Relaxed structures from a DFT study of these cases:
- an O vacancy with added NH near the interface of amorphous Al2O3 on amorphous InGaZnO4
- an O vacancy near the interface of amorphous Al2O3 on amorphous InGaZnO4

They can include metastable forms and reference structures, such as a clean host or a free molecule. Learned potentials proposed many of the starting structures, and made any amorphous part.

A periodic cell (Al52Ga20HIn20NO157Zn20, charge +2), relaxed in r2SCAN:
271
Lattice="11 0 0 0 11 0 0 0 25.6374" pbc="T T T"
O 7.584 9.492 0.245
Ga 8.304 3.773 0.349
O 0.306 9.924 0.257
In 2.588 3.945 0.511
O 5.702 7.151 0.639
Zn 6.991 0.277 0.714
Zn 3.573 0.543 0.707
Ga 5.696 5.28 1.116
O 8.979 5.344 1.118
In 3.582 7.501 1.096
In 9.431 9.102 1.072
O 5.864 3.225 1.183
In 10.967 6.154 1.214
O 1.406 7.729 1.159
O 3.844 5.373 1.349
O 9.092 2.666 1.617
O 3.364 9.805 1.595
O 3.11 2.208 1.656
Zn 10.997 2.899 1.669
O 0.429 0.979 1.764
Zn 1.486 9.647 1.868
O 0.938 4.473 2.205
O 5.837 0.3 2.36
O 8.797 10.63 2.456
Ga 5.794 2.129 2.594
O 9.643 7.559 2.557
O 6.394 5.546 2.897
Zn 8.451 5.833 2.978
Ga 10.374 0.311 3.101
O 4.305 7.689 3.101
Ga 2.841 2.032 3.45
Zn 8.853 2.882 3.52
O 0.4 9.736 3.51
In 4.284 9.875 3.496
O 1.036 6.719 3.723
O 7.155 2.114 3.848
O 4.591 2.702 3.909
Zn 4.966 4.709 3.997
Ga 1.329 4.875 3.998
Ga 10.73 7.996 3.998
In 7.375 10.929 4.133
O 2.919 0.362 4.151
O 9.361 4.557 4.263
Zn 2.861 7.128 4.271
In 6.036 7.323 4.315
O 1.634 3.008 4.384
O 10.102 1.479 4.494
O 6.036 9.385 4.463
O 3.192 5.202 4.601
O 7.933 6.893 5.019
Zn 1.615 10.207 5.037
O 2.959 8.839 5.131
Ga 5.695 2.421 5.517
O 8.768 10.064 5.47
O 6.15 4.241 5.574
Zn 0.117 2.949 5.667
O 10.65 8.134 5.803
O 6.549 0.881 5.935
O 0.831 4.905 5.919
In 8.303 4.99 5.973
O 5.055 6.825 6.145
In 2.773 4.061 6.414
In 9.757 0.552 6.484
O 4.119 2.344 6.608
In 8.655 8.252 6.606
Zn 0.275 6.531 6.75
O 0.819 10.762 6.723
In 3.856 8.286 6.945
O 9.697 2.644 7.026
Zn 2.707 0.928 7.11
O 1.477 2.531 7.191
Zn 5.653 5.373 7.347
O 4.114 10.389 7.325
O 9.393 6.298 7.406
O 1.732 7.676 7.603
In 6.315 10.815 7.662
O 7.418 4.435 7.797
O 7.01 8.812 7.794
Ga 0.782 9.284 7.857
O 8.403 0.412 8.125
O 3.993 4.523 8.076
In 8.06 2.542 8.508
O 6.05 1.872 8.637
Ga 4.381 2.693 8.56
O 10.079 9.039 8.582
In 0.211 3.046 8.794
Zn 8.521 5.507 9.032
O 3.291 1.159 9.127
O 4.159 8.311 9.069
O 5.899 6.106 9.231
Ga 3.834 10.212 9.232
O 1.907 9.751 9.332
O 10.905 1.118 9.535
O 9.404 3.804 9.649
Zn 2.206 7.618 9.575
In 6.282 8.146 9.645
O 5.66 10.38 9.818
O 1.667 3.877 10.012
In 9.319 10.915 9.965
Zn 1.597 0.503 10.104
Ga 9.952 7.893 10.091
Ga 4.611 5.264 10.229
O 8.28 7.063 10.21
O 0.447 6.907 10.337
O 4.511 3.397 10.381
Zn 6.081 1.262 10.541
O 8.031 1.495 10.572
O 3.145 6.387 10.738
Ga 2.861 2.971 11.179
O 9.732 9.356 11.261
In 1.181 5.326 11.562
O 2.151 1.374 11.693
In 9.16 2.824 11.709
O 3.371 9.355 11.787
O 5.395 5.894 11.941
Zn 7.492 6.272 11.937
Ga 4.195 7.496 11.927
O 5.88 8.448 11.934
O 5.183 1.214 12.215
O 10.91 3.7 12.243
Zn 4.999 10.314 12.335
O 8.113 4.541 12.374
O 2.826 4.221 12.519
O 10.106 1.075 12.741
Ga 0.926 1.242 13.04
Ga 9.789 8.918 13.05
O 8.29 7.733 13.19
Ga 2.287 9.131 13.293
Zn 4.351 4.903 13.381
O 0.55 8.273 13.357
O 3.259 7.358 13.48
Ga 5.909 2.038 13.645
O 0.628 5.597 13.614
O 7.766 2.188 13.735
Ga 6.683 8.435 13.731
O 1.5 10.735 13.917
O 5.862 3.848 13.958
Al 0.053 4 14.04
Al 7.739 4.063 14.034
O 6.235 10.187 14.024
O 1.004 2.529 14.305
O 9.48 9.934 14.532
Al 0.679 6.987 14.59
In 9.293 1.066 14.747
O 9.427 3.82 14.816
O 7.444 5.589 15.008
O 3.1 9.232 15.089
O 5.742 7.622 15.211
O 5.308 1.467 15.344
O 4.122 5.703 15.309
Al 3.639 7.513 15.3
O 10.217 7.235 15.519
Al 6.162 10.939 15.621
O 1.974 6.784 15.727
Al 1.924 10.42 15.657
O 3.066 3.406 15.832
Al 5.816 5.719 15.812
Al 8.674 6.478 15.968
Al 9.832 8.962 15.967
Al 1.405 2.522 16.062
O 0.657 4.265 16.078
Al 2.446 5.057 16.071
O 7.81 0.304 16.181
O 2.224 0.989 16.302
O 8.212 8.228 16.333
O 10.511 1.877 16.426
Al 4.599 2.772 16.395
O 0.432 9.654 16.396
Al 9.833 3.593 16.644
O 5.752 4.117 16.727
O 5.518 9.773 16.767
Al 6.528 8.256 16.882
O 8.93 5.157 17.135
O 8.056 2.803 17.25
O 3.969 7.666 17.28
O 6.634 6.418 17.381
Al 7.29 4.367 17.579
Al 7.913 1.125 17.735
O 2.706 10.147 17.69
O 2.514 5.218 17.85
Al 4.185 9.316 17.827
O 4.292 1.925 17.91
Al 2.607 1.039 18.128
O 1.53 2.573 18.056
Al 0.962 9.559 18.11
Al 2.757 6.876 18.33
O 10.311 3.494 18.49
O 6.5 0.537 18.647
Al 1.155 4.303 18.634
O 1.381 7.921 18.58
O 9.32 0.796 18.749
Al 10.885 1.784 18.656
O 6.802 8.592 18.665
O 10.193 9.054 18.666
O 0.859 0.198 18.844
O 0.085 5.722 18.905
Al 7.196 6.914 19.101
Al 9.455 4.966 19.289
Al 10.716 7.405 19.311
Al 5.077 1.407 19.421
N 7.501 4.601 19.406
O 8.897 6.778 19.41
O 4.565 9.353 19.62
Al 9.479 10.306 19.697
Al 6.399 9.983 19.809
O 3.345 0.855 19.871
H 6.949 2.905 19.858
O 3.502 6.74 19.943
O 1.893 4.246 20.341
O 6 6.475 20.329
O 6.147 2.739 20.406
O 0.455 1.927 20.458
O 7.99 10.226 20.561
Al 0.967 0.208 20.739
Al 4.837 7.8 20.746
O 5.562 0.373 20.888
Al 6.197 4.779 20.855
O 2.05 9.755 20.851
O 9.849 4.66 21.01
Al 2.986 5.463 21.034
O 0.127 7.439 21.039
Al 3.741 10.443 20.976
O 10.44 10.392 21.128
O 6.209 8.796 21.442
Al 1.319 3.006 21.488
O 4.444 4.529 21.557
Al 1.673 8.186 21.801
Al 6.65 1.532 21.931
Al 0.11 5.755 21.875
O 3.63 8.293 22.015
O 1.89 6.292 22.154
Al 7.602 9.59 22.169
O 8.278 2.312 22.291
Al 8.887 4.218 22.439
O 7.213 4.888 22.355
O 1.025 0.489 22.548
O 2.739 2.46 22.477
O 0.543 4.008 22.691
O 3.876 10.929 22.776
Al 4.172 3.385 22.918
Al 10.627 10.257 22.91
O 6.947 0.045 23.043
O 9.076 9.074 23.017
O 5.635 2.413 23.099
O 9.811 5.939 23.125
Al 2.493 0.877 23.325
O 0.783 8.866 23.296
O 5.022 6.4 23.52
Al 4.146 7.873 23.642
Al 6.586 5.774 23.767
Al 9.294 7.463 23.799
Al 5.323 10.78 23.8
Al 8.78 1.769 23.926
O 10.034 0.543 24.22
O 9.353 3.558 24.217
O 7.586 7.181 24.218
O 5.353 9.08 24.28
Al 0.139 3.962 24.37
O 4.087 3.491 24.681
O 2.832 8.006 24.771
O 2.179 0.556 24.985
Al 5.734 2.646 25.028
Al 1.059 8.394 25.039
O 6.712 4.607 25.12
O 5.211 0.819 25.24
O 7.525 1.962 25.185
Al 6.575 8.23 25.248
O 1.02 5.18 25.253
O 10.282 7.673 25.258
O 0.613 2.595 25.373
Al 0.479 0.756 25.538

A periodic cell (Al52Ga20HIn20NO157Zn20, charge +2), relaxed in r2SCAN:
271
Lattice="11 0 0 0 11 0 0 0 25.6374" pbc="T T T"
O 7.578 9.49 0.234
O 0.284 9.926 0.241
Ga 8.296 3.76 0.299
In 2.581 3.963 0.507
Zn 6.955 0.257 0.71
Zn 3.544 0.551 0.696
O 5.712 7.191 0.679
Ga 5.693 5.303 1.097
O 8.981 5.324 1.106
In 3.581 7.523 1.086
O 1.398 7.733 1.145
In 9.416 9.101 1.057
O 5.846 3.233 1.189
In 10.962 6.156 1.188
O 3.841 5.395 1.345
O 9.095 2.712 1.626
O 3.348 9.82 1.609
O 0.404 0.974 1.746
O 3.081 2.213 1.658
Zn 0.01 2.897 1.651
Zn 1.468 9.654 1.848
O 0.931 4.481 2.2
O 5.836 0.301 2.385
O 9.635 7.552 2.544
O 8.785 10.629 2.456
Ga 5.797 2.135 2.595
O 6.393 5.553 2.891
Zn 8.444 5.827 2.958
Ga 10.363 0.309 3.094
O 4.298 7.7 3.103
Ga 2.839 2.037 3.453
Zn 8.857 2.883 3.528
O 0.392 9.736 3.502
In 4.275 9.887 3.502
O 1.035 6.723 3.725
O 7.154 2.128 3.854
O 4.59 2.709 3.908
Zn 4.963 4.714 3.98
Ga 1.326 4.88 3.992
Ga 10.721 7.994 3.985
In 7.366 10.93 4.131
O 2.917 0.376 4.179
O 9.357 4.568 4.253
Zn 2.857 7.133 4.265
In 6.033 7.329 4.306
O 1.63 3.016 4.383
O 10.103 1.482 4.488
O 6.023 9.389 4.483
O 3.192 5.207 4.597
O 7.928 6.902 5.02
Zn 1.601 10.204 5.03
O 2.949 8.841 5.13
Ga 5.7 2.43 5.512
O 8.764 10.07 5.467
O 6.147 4.255 5.574
Zn 0.127 2.95 5.674
O 10.644 8.135 5.791
O 6.555 0.891 5.938
O 0.835 4.912 5.92
In 8.306 5.001 5.966
O 5.054 6.826 6.143
In 2.779 4.073 6.414
In 9.756 0.557 6.477
O 4.126 2.357 6.608
In 8.653 8.257 6.599
Zn 0.278 6.542 6.744
O 0.817 10.767 6.721
In 3.859 8.291 6.939
O 9.704 2.647 7.025
Zn 2.717 0.932 7.094
O 1.488 2.539 7.196
Zn 5.66 5.376 7.34
O 4.12 10.391 7.319
O 9.396 6.302 7.403
O 1.733 7.685 7.6
In 6.322 10.817 7.659
O 7.425 4.438 7.792
O 7.016 8.813 7.795
Ga 0.788 9.294 7.862
O 8.409 0.414 8.123
O 4 4.529 8.085
In 8.067 2.542 8.511
O 6.058 1.874 8.642
Ga 4.386 2.691 8.561
O 10.085 9.046 8.586
In 0.217 3.05 8.798
Zn 8.529 5.508 9.028
O 3.297 1.157 9.117
O 4.165 8.312 9.064
O 5.905 6.108 9.223
Ga 3.842 10.215 9.227
O 1.915 9.755 9.334
O 10.911 1.122 9.536
Zn 2.216 7.625 9.572
In 6.29 8.151 9.646
O 9.408 3.806 9.65
O 5.669 10.379 9.81
O 1.67 3.878 10.025
In 9.33 10.91 9.961
Zn 1.606 0.512 10.097
Ga 9.96 7.897 10.094
Ga 4.609 5.26 10.211
O 8.289 7.061 10.207
O 0.457 6.912 10.327
O 4.514 3.394 10.381
Zn 6.091 1.252 10.543
O 8.043 1.489 10.574
O 3.153 6.388 10.732
Ga 2.87 2.976 11.191
O 9.741 9.356 11.266
In 1.194 5.342 11.561
O 2.165 1.374 11.688
In 9.166 2.809 11.726
O 3.39 9.348 11.788
O 5.408 5.88 11.928
Zn 7.503 6.277 11.938
Ga 4.213 7.493 11.923
O 5.901 8.435 11.934
O 5.203 1.204 12.22
O 10.907 3.718 12.245
O 8.126 4.545 12.373
Zn 5.012 10.304 12.358
O 2.845 4.234 12.527
O 10.13 1.077 12.748
Ga 0.95 1.224 13.044
Ga 9.805 8.911 13.057
O 8.305 7.725 13.187
Ga 2.307 9.12 13.298
Zn 4.377 4.912 13.39
O 0.568 8.272 13.358
O 3.291 7.342 13.478
Ga 5.934 2.028 13.649
O 0.632 5.616 13.595
O 7.793 2.187 13.724
Ga 6.704 8.425 13.75
O 5.888 3.843 13.936
O 1.533 10.729 13.918
Al 7.763 4.067 14.043
O 6.246 10.177 14.031
Al 0.086 4.015 14.054
O 1.065 2.545 14.268
O 9.492 9.922 14.536
Al 0.684 6.99 14.599
In 9.294 1.048 14.758
O 9.451 3.839 14.793
O 7.457 5.585 15.019
O 3.13 9.225 15.079
O 5.76 7.614 15.226
O 5.336 1.462 15.346
O 4.152 5.696 15.315
Al 3.666 7.506 15.304
O 10.231 7.235 15.539
Al 6.176 10.926 15.634
O 1.996 6.778 15.711
Al 1.963 10.418 15.664
O 3.093 3.405 15.823
Al 5.839 5.714 15.849
Al 1.434 2.519 16.045
O 0.684 4.269 16.024
Al 8.684 6.474 15.992
Al 9.842 8.966 15.992
Al 2.468 5.053 16.061
O 7.828 0.264 16.191
O 2.266 0.995 16.289
O 8.217 8.224 16.33
O 10.563 1.878 16.358
Al 4.612 2.757 16.406
O 0.457 9.659 16.373
Al 9.838 3.572 16.617
O 5.776 4.097 16.724
O 5.527 9.762 16.776
Al 6.543 8.246 16.898
O 8.117 2.777 17.108
O 8.953 5.145 17.144
O 3.971 7.658 17.277
O 6.665 6.4 17.408
Al 7.323 4.29 17.574
Al 7.916 1.143 17.724
O 2.718 10.145 17.67
O 2.513 5.216 17.837
Al 4.192 9.307 17.833
O 4.3 1.931 17.921
O 1.545 2.575 18.043
Al 2.639 1.047 18.13
Al 0.971 9.571 18.091
Al 2.75 6.875 18.327
O 10.337 3.501 18.461
O 6.507 0.584 18.648
Al 1.175 4.295 18.641
O 1.373 7.928 18.56
O 10.192 9.084 18.61
O 9.34 0.825 18.726
Al 10.912 1.794 18.673
O 6.809 8.591 18.669
O 0.878 0.204 18.833
O 0.118 5.726 18.929
Al 7.218 6.924 19.128
Al 9.456 4.999 19.252
Al 10.692 7.426 19.277
N 7.555 4.399 19.403
O 8.932 6.788 19.354
Al 5.098 1.514 19.48
H 7.741 3.421 19.628
O 4.571 9.329 19.613
Al 9.484 10.323 19.666
Al 6.396 10.01 19.78
O 3.33 0.869 19.878
O 3.488 6.733 19.935
O 1.906 4.241 20.34
O 5.996 6.386 20.284
O 0.465 1.929 20.457
O 5.883 2.77 20.544
O 7.997 10.22 20.527
Al 0.998 0.204 20.724
Al 4.867 7.757 20.731
Al 6.158 4.625 20.794
O 5.554 0.319 20.873
O 2.079 9.75 20.85
O 9.825 4.672 20.986
O 0.115 7.461 21.012
Al 3.774 10.46 20.951
Al 2.968 5.479 21.051
O 10.459 10.383 21.091
O 6.238 8.747 21.436
Al 1.33 3.005 21.491
O 4.392 4.615 21.668
Al 1.682 8.195 21.787
Al 6.565 1.634 21.855
Al 0.073 5.758 21.857
O 3.642 8.242 22.005
O 1.838 6.31 22.134
Al 7.594 9.618 22.142
O 8.239 2.342 22.252
O 7.177 4.872 22.329
Al 8.844 4.197 22.402
O 1.02 0.477 22.538
O 2.729 2.451 22.492
O 0.527 4.011 22.67
O 3.879 10.922 22.773
Al 4.16 3.383 22.932
Al 10.614 10.257 22.879
O 6.97 0.096 23.018
O 9.068 9.085 22.994
O 9.793 5.95 23.107
O 5.609 2.389 23.173
Al 2.489 0.86 23.315
O 0.771 8.864 23.277
O 5.026 6.442 23.643
Al 4.153 7.917 23.645
Al 6.585 5.77 23.738
Al 9.283 7.474 23.778
Al 5.346 10.827 23.779
Al 8.706 1.73 23.872
O 10.005 0.543 24.185
O 9.325 3.548 24.19
O 7.587 7.174 24.215
Al 0.112 3.951 24.346
O 5.366 9.12 24.267
O 4.062 3.492 24.702
O 2.83 8.053 24.77
O 2.156 0.551 24.976
Al 5.708 2.641 25.047
Al 1.049 8.405 25.022
O 6.705 4.621 25.123
O 7.518 1.966 25.199
O 1 5.167 25.236
O 10.273 7.673 25.244
Al 6.566 8.228 25.223
O 5.206 0.809 25.268
O 0.583 2.589 25.358
Al 0.448 0.757 25.506

A periodic cell (Al52Ga20HIn20NO157Zn20, charge +2), relaxed in r2SCAN:
271
Lattice="11 0 0 0 11 0 0 0 25.6374" pbc="T T T"
O 7.567 9.501 0.253
O 0.265 9.917 0.256
Ga 8.29 3.771 0.362
In 2.542 3.965 0.582
O 5.662 7.17 0.622
Zn 3.538 0.553 0.721
Zn 6.991 0.277 0.768
Ga 5.673 5.302 1.129
O 8.956 5.353 1.113
In 3.558 7.525 1.109
O 1.387 7.731 1.148
In 9.408 9.097 1.072
O 5.851 3.238 1.22
In 10.94 6.155 1.19
O 3.823 5.396 1.379
O 9.083 2.674 1.633
O 3.327 9.824 1.626
O 3.077 2.204 1.688
Zn 10.986 2.897 1.68
O 0.395 0.972 1.76
Zn 1.45 9.653 1.866
O 0.921 4.493 2.198
O 5.808 0.305 2.393
O 8.753 10.638 2.445
Ga 5.766 2.134 2.619
O 9.641 7.561 2.55
O 6.385 5.586 2.888
Zn 8.437 5.846 2.974
Ga 10.332 0.314 3.095
O 4.285 7.715 3.11
Ga 2.829 2.042 3.485
Zn 8.84 2.904 3.534
O 0.373 9.748 3.51
In 4.245 9.896 3.529
O 1.04 6.735 3.737
O 7.143 2.128 3.853
O 4.574 2.719 3.93
Zn 4.957 4.733 3.989
Ga 1.317 4.895 4.006
Ga 10.722 8 3.998
In 7.344 10.948 4.149
O 2.902 0.391 4.228
O 1.584 3.03 4.347
O 9.367 4.582 4.259
Zn 2.866 7.138 4.31
In 6.025 7.354 4.305
O 10.076 1.485 4.486
O 5.999 9.415 4.505
O 3.182 5.206 4.612
O 7.927 6.925 4.997
O 2.934 8.863 5.149
Zn 1.569 10.212 5.053
Ga 5.727 2.477 5.521
O 6.165 4.291 5.532
O 8.753 10.075 5.452
Zn 0.129 2.949 5.658
O 10.646 8.161 5.801
O 0.838 4.925 5.946
O 6.577 0.935 5.965
In 8.292 5.022 5.961
O 5.027 6.865 6.12
In 9.742 0.559 6.466
In 2.784 4.115 6.453
O 4.16 2.417 6.629
In 8.641 8.27 6.588
O 0.784 10.78 6.737
Zn 0.268 6.561 6.756
O 9.736 2.642 7.025
In 3.872 8.339 6.954
Zn 2.769 0.963 7.08
O 1.516 2.526 7.155
Zn 5.668 5.424 7.314
O 4.128 10.44 7.338
O 9.377 6.344 7.393
O 1.733 7.71 7.608
In 6.326 10.865 7.687
O 7.428 4.434 7.774
O 7.021 8.863 7.793
Ga 0.782 9.311 7.872
O 8.421 0.441 8.131
O 4.022 4.583 8.11
In 8.081 2.572 8.495
Ga 4.413 2.733 8.573
O 10.092 9.091 8.638
O 6.074 1.905 8.666
In 0.232 3.066 8.741
Zn 8.496 5.549 9.009
O 3.307 1.208 9.138
O 4.186 8.365 9.073
O 5.956 6.165 9.192
O 1.923 9.791 9.332
Ga 3.854 10.26 9.259
O 10.881 1.209 9.646
O 9.438 3.852 9.604
Zn 2.223 7.662 9.568
In 6.311 8.188 9.643
O 5.679 10.437 9.85
O 1.707 3.915 9.914
In 9.327 10.922 9.965
Zn 1.59 0.537 10.078
Ga 4.625 5.315 10.123
Ga 9.965 7.932 10.138
O 8.302 7.098 10.22
O 0.469 6.958 10.346
O 4.531 3.443 10.39
Zn 6.106 1.331 10.577
O 8.062 1.523 10.588
O 3.176 6.423 10.711
Ga 2.844 2.979 11.113
O 9.73 9.39 11.318
In 1.219 5.357 11.495
In 9.286 2.859 11.593
O 2.186 1.369 11.676
O 3.436 9.412 11.782
O 5.431 5.962 11.879
Zn 7.506 6.264 11.893
Ga 4.244 7.556 11.879
O 5.935 8.51 11.943
O 0.042 3.664 12.155
O 5.255 1.29 12.282
O 8.213 4.548 12.332
Zn 5.076 10.373 12.355
O 2.744 4.177 12.486
O 10.129 1.124 12.795
Ga 0.97 1.241 13.028
Ga 9.81 8.94 13.11
Zn 4.264 4.96 13.151
O 8.341 7.706 13.244
Ga 2.335 9.142 13.273
O 3.287 7.377 13.43
O 0.582 8.303 13.377
O 0.656 5.622 13.585
Ga 5.922 2.157 13.715
Ga 6.723 8.43 13.731
O 7.761 2.266 13.88
Al 0.197 3.973 13.901
O 5.88 4.036 13.935
O 1.556 10.739 13.914
Al 7.951 4.07 13.982
O 6.319 10.184 14.06
O 1.087 2.509 14.319
Al 0.738 6.998 14.586
O 9.5 9.956 14.614
In 9.345 1.098 14.778
O 9.606 3.821 14.763
O 7.571 5.493 15.067
O 5.791 7.472 15.146
O 3.175 9.219 15.079
O 4.072 5.66 15.176
Al 5.783 5.359 15.27
Al 3.699 7.488 15.26
O 5.327 1.469 15.36
O 10.292 7.265 15.553
Al 1.992 10.399 15.64
Al 6.222 10.945 15.646
O 2.028 6.796 15.737
O 3.153 3.386 15.849
Al 8.754 6.515 15.956
Al 9.882 8.972 16.047
Al 1.549 2.499 16.052
O 0.814 4.277 16.082
Al 2.531 5.057 16.056
O 7.811 0.508 16.246
O 2.321 0.951 16.31
O 8.221 8.212 16.338
O 0.513 9.649 16.401
O 10.542 1.915 16.456
Al 4.634 2.721 16.457
Al 10.148 3.723 16.554
O 5.806 4.084 16.588
O 5.603 9.706 16.74
Al 6.508 8.092 16.871
O 9.073 5.124 17.047
Al 7.292 4.627 17.343
O 4.078 7.633 17.292
O 6.803 6.345 17.512
O 7.963 2.914 17.729
O 2.792 10.116 17.721
O 2.619 5.197 17.845
Al 4.278 9.293 17.839
Al 7.89 1.114 17.884
O 4.347 1.927 17.981
O 1.638 2.53 18.045
Al 1.045 9.527 18.109
Al 2.683 0.995 18.16
Al 2.84 6.854 18.34
O 10.485 3.495 18.406
Al 10.945 1.75 18.578
Al 1.289 4.256 18.644
O 1.442 7.889 18.596
O 10.212 9.012 18.596
O 6.472 0.512 18.708
O 6.78 8.547 18.684
O 0.9 0.167 18.822
O 9.365 0.764 18.751
N 7.9 3.862 18.931
O 0.21 5.684 18.957
Al 9.593 4.876 19.212
Al 7.265 6.937 19.183
O 8.949 6.622 19.341
Al 10.734 7.363 19.287
Al 5.098 1.493 19.547
H 7.352 3.336 19.612
O 4.591 9.309 19.652
Al 9.5 10.249 19.673
Al 6.389 9.966 19.822
O 3.36 0.829 19.919
O 3.56 6.664 19.974
O 6.074 6.206 20.3
O 0.462 1.91 20.42
O 1.936 4.188 20.362
O 5.962 2.863 20.545
O 8.005 10.161 20.533
Al 0.966 0.195 20.722
Al 4.888 7.699 20.773
O 2.033 9.73 20.846
O 5.591 0.354 20.934
O 9.752 4.632 20.977
O 0.043 7.47 21.024
Al 3.736 10.38 20.993
Al 5.903 4.618 21.129
Al 2.894 5.477 21.097
O 10.445 10.361 21.102
O 6.28 8.669 21.427
Al 1.287 2.973 21.501
O 4.255 4.568 21.8
Al 0.015 5.776 21.839
Al 1.605 8.187 21.79
Al 6.58 1.623 21.926
O 3.644 8.29 21.988
O 1.792 6.322 22.151
Al 7.593 9.602 22.168
O 8.233 2.333 22.305
O 7.15 4.841 22.401
O 0.988 0.47 22.535
Al 8.847 4.196 22.451
O 2.659 2.419 22.551
O 0.475 4.009 22.657
O 3.861 10.909 22.791
Al 10.596 10.255 22.898
O 6.951 0.071 23.045
O 9.06 9.083 23.02
Al 4.058 3.327 23.054
O 9.729 5.939 23.088
O 5.57 2.413 23.183
Al 2.45 0.811 23.338
O 0.758 8.87 23.293
O 5.052 6.466 23.487
Al 4.142 7.919 23.636
Al 6.582 5.793 23.808
Al 9.273 7.469 23.795
Al 5.327 10.823 23.813
Al 8.725 1.75 23.93
O 10.002 0.543 24.21
O 9.326 3.552 24.226
O 7.581 7.192 24.25
O 5.356 9.115 24.267
Al 0.121 3.936 24.358
O 4.035 3.471 24.789
O 2.825 8.03 24.765
O 2.139 0.514 24.998
Al 1.044 8.399 25.035
Al 5.706 2.642 25.092
O 7.501 1.967 25.216
O 6.679 4.62 25.151
O 0.992 5.167 25.234
O 10.273 7.663 25.243
Al 6.553 8.251 25.248
O 5.193 0.816 25.283
O 0.59 2.58 25.372
Al 0.439 0.75 25.54
